Relaxed surfaces of NbV3O10 (P-4m2)

Miller indices refer to the conventional cell with roughly a = 6.7 Å, c = 4.5 Å. A slab's termination, or an adsorbate's site, needn't be the most stable one. Unless it was free, the lattice is the bulk crystal's, which may come from another functional.

A (001) slab with H added as an adsorbate (1 H, 2 Nb, 20 O and 6 V atoms, net moment 0.9 μB), relaxed in r2SCAN+rVV10 with the first 14 atoms held:
29
Lattice="6.6063 0 0 0 6.6063 0 0 0 21.0149" pbc="T T F"
O 1.528 0 6.078
O 5.078 0 6.078
O 3.303 1.866 6.232
O 0 3.303 6.213
O 3.303 4.741 6.232
V 3.303 0 6.597
Nb 0 0 7.128
V 3.303 3.303 7.176
V 0 3.303 7.786
O 1.879 3.303 8.122
O 4.728 3.303 8.122
O 3.303 0 8.182
O 0 1.489 8.203
O 0 5.117 8.203
O 1.369 6.518 10.142
O 3.373 4.655 10.289
O 0.132 3.38 10.351
O 3.096 1.898 10.461
O 5.106 0.123 10.585
V 3.201 6.557 10.713
V 3.357 3.317 11.279
Nb 0.097 0.048 11.422
V 6.602 3.352 11.929
O 4.814 3.236 12.202
O 2.895 6.409 12.28
O 0.305 1.651 12.43
O 2.006 3.583 12.507
O 0.044 5.097 12.501
H 2.079 4.495 12.849

A (001) slab with H added as an adsorbate (1 H, 2 Nb, 20 O and 6 V atoms, net moment 0.9 μB), relaxed in r2SCAN+rVV10 with the first 14 atoms held:
29
Lattice="6.6063 0 0 0 6.6063 0 0 0 21.0149" pbc="T T F"
O 1.528 0 6.078
O 5.078 0 6.078
O 3.303 1.866 6.232
O 0 3.303 6.213
O 3.303 4.741 6.232
V 3.303 0 6.597
Nb 0 0 7.128
V 3.303 3.303 7.176
V 0 3.303 7.786
O 1.879 3.303 8.122
O 4.728 3.303 8.122
O 3.303 0 8.182
O 0 1.489 8.203
O 0 5.117 8.203
O 1.455 6.507 10.215
O 0.118 3.377 10.313
O 3.342 4.645 10.289
O 5.005 0.11 10.409
O 3.069 1.852 10.535
V 3.208 6.471 10.72
V 3.318 3.289 11.325
Nb 6.594 0.033 11.366
V 0.004 3.349 11.899
O 4.735 3.248 12.208
O 3.09 6.347 12.299
O 0.17 1.535 12.396
O 1.935 3.547 12.539
O 6.565 5.175 12.469
H 2.021 4.42 12.96

A (001) slab with H added as an adsorbate (1 H, 2 Nb, 20 O and 6 V atoms, net moment 0.8 μB), relaxed in r2SCAN+rVV10 with the first 14 atoms held:
29
Lattice="6.6063 0 0 0 6.6063 0 0 0 21.0149" pbc="T T F"
O 1.528 0 6.078
O 5.078 0 6.078
O 3.303 1.866 6.232
O 0 3.303 6.213
O 3.303 4.741 6.232
V 3.303 0 6.597
Nb 0 0 7.128
V 3.303 3.303 7.176
V 0 3.303 7.786
O 1.879 3.303 8.122
O 4.728 3.303 8.122
O 3.303 0 8.182
O 0 1.489 8.203
O 0 5.117 8.203
H 2.4 2.266 9.536
O 1.435 0.015 10.251
O 4.991 0.277 10.349
O 3.026 2.025 10.258
O 0.054 3.28 10.339
O 3.347 4.81 10.514
V 3.212 0.033 10.718
Nb 6.542 0.095 11.368
V 3.249 3.397 11.453
V 6.592 3.343 11.932
O 3.155 0.198 12.281
O 4.672 3.178 12.303
O 1.874 3.462 12.414
O 6.44 5.171 12.365
O 0.075 1.538 12.48

A (001) slab (2 Nb, 20 O and 6 V atoms), relaxed in r2SCAN+rVV10 with the first 14 atoms held:
28
Lattice="6.6063 0 0 0 6.6063 0 0 0 21.0149" pbc="T T F"
O 1.528 0 6.078
O 5.078 0 6.078
O 3.303 1.866 6.232
O 0 3.303 6.213
O 3.303 4.741 6.232
V 3.303 0 6.597
Nb 0 0 7.128
V 3.303 3.303 7.176
V 0 3.303 7.786
O 1.879 3.303 8.122
O 4.728 3.303 8.122
O 3.303 0 8.182
O 0 1.489 8.203
O 0 5.117 8.203
O 5.114 0.007 10.315
O 6.6 3.303 10.331
O 1.481 6.604 10.308
O 3.293 1.876 10.393
O 3.303 4.729 10.385
V 3.294 6.596 10.727
V 3.297 3.3 11.335
Nb 6.601 0 11.387
V 6.6 3.303 11.916
O 1.861 3.307 12.278
O 4.732 3.297 12.279
O 3.289 6.597 12.299
O 6.605 1.53 12.437
O 6.595 5.075 12.436

A (001) slab (2 Nb, 20 O and 6 V atoms), relaxed in HSE06+D4 with the first 14 atoms held:
28
Lattice="6.6063 0 0 0 6.6063 0 0 0 21.0149" pbc="T T F"
O 1.528 0 6.078
O 5.078 0 6.078
O 3.303 1.866 6.232
O 0 3.303 6.213
O 3.303 4.741 6.232
V 3.303 0 6.597
Nb 0 0 7.128
V 3.303 3.303 7.176
V 0 3.303 7.786
O 1.879 3.303 8.122
O 4.728 3.303 8.122
O 3.303 0 8.182
O 0 1.489 8.203
O 0 5.117 8.203
O 1.495 0 10.408
O 5.111 0 10.408
O 0 3.303 10.422
O 3.303 1.876 10.491
O 3.303 4.73 10.491
V 3.303 0 10.824
V 3.303 3.303 11.411
Nb 0 0 11.453
V 0 3.303 11.981
O 1.868 3.303 12.334
O 4.738 3.303 12.334
O 3.303 0 12.373
O 0 1.531 12.48
O 0 5.075 12.48

A (001) slab with H added as an adsorbate (1 H, 2 Nb, 20 O and 6 V atoms, net moment 1 μB), relaxed in HSE06+D4 with the first 14 atoms held:
29
Lattice="6.6063 0 0 0 6.6063 0 0 0 21.0149" pbc="T T F"
O 1.528 0 6.078
O 5.078 0 6.078
O 3.303 1.866 6.232
O 0 3.303 6.213
O 3.303 4.741 6.232
V 3.303 0 6.597
Nb 0 0 7.128
V 3.303 3.303 7.176
V 0 3.303 7.786
O 1.879 3.303 8.122
O 4.728 3.303 8.122
O 3.303 0 8.182
O 0 1.489 8.203
O 0 5.117 8.203
O 1.36 6.519 10.28
O 3.356 4.62 10.395
O 0.122 3.384 10.463
O 3.1 1.912 10.579
O 5.114 0.105 10.662
V 3.205 6.549 10.858
V 3.352 3.313 11.381
Nb 0.075 0.04 11.518
V 6.587 3.349 12.019
O 4.81 3.244 12.286
O 2.935 6.39 12.411
O 0.279 1.654 12.501
O 1.998 3.565 12.595
O 0.044 5.083 12.581
H 2.07 4.463 12.962
